Relaxed point defects in Ba8Fe3MnS16 (Pm)

Each is one defect in a periodic cell, named by the atoms that it adds and removes. Nearby atoms may have rearranged, and its site needn't be the most stable one. Unless it was free, the lattice is the bulk crystal's, which may come from another functional.

One S vacancy (Ba16Fe6Mn2S31, net moment 12 μB), relaxed in r2SCAN+rVV10:
55
Lattice="9.1095 -6.4829 0.107 9.1095 6.4829 0.107 -18.2459 0 11.925" pbc="T T T"
Ba 10.049 -3.241 0.839
Fe 6.442 -3.241 0.943
Fe 6.443 3.241 0.953
S 1.505 0.094 1.087
S 4.23 -3.241 1.221
S 10.615 -0.094 1.194
S 4.213 3.241 1.227
Ba 10.125 3.241 1.199
S 7.344 -4.942 1.964
S 7.344 -1.541 1.964
Ba 4.491 0.031 2.013
S 7.356 1.533 1.971
S 7.356 4.949 1.971
Ba 13.6 -0.031 2.12
Ba 0.235 0.011 4
Ba 9.345 -0.011 4.107
S 3.007 -5.003 4.389
S 3.007 -1.48 4.389
Ba 5.697 -3.241 4.653
S 3.086 1.513 4.743
Ba 5.811 3.241 4.65
S 3.086 4.97 4.743
S -0.154 -3.241 4.811
S -2.782 0.001 4.762
S -0.282 3.241 4.841
S 6.327 -0.001 4.869
Fe 1.864 3.241 4.851
Fe 2.031 -3.241 5.243
Mn -2.357 -0.021 6.812
Mn 6.752 0.021 6.919
S -9.384 0.025 7.186
S -0.274 -0.025 7.293
S -6.524 3.241 7.296
Ba -6.073 0.183 7.386
Ba 3.037 -0.183 7.493
S -3.365 -4.784 7.584
S -3.365 -1.699 7.584
S -3.257 1.703 7.599
S -3.257 4.78 7.599
Ba -0.47 -3.241 8.035
Ba -0.451 3.241 8.017
S -7.585 -4.864 9.833
S -7.585 -1.619 9.833
Ba -4.828 -3.241 10.099
Ba -4.844 3.241 10.09
S -7.71 1.785 10.193
S -7.71 4.698 10.193
S -13.642 -0.03 10.714
S -10.909 -3.241 10.789
S -4.532 0.03 10.821
S -10.972 3.241 10.801
Fe -15.861 -0.016 10.95
Ba -10.406 0.019 11.039
Fe -6.752 0.016 11.057
Ba -1.297 -0.019 11.146
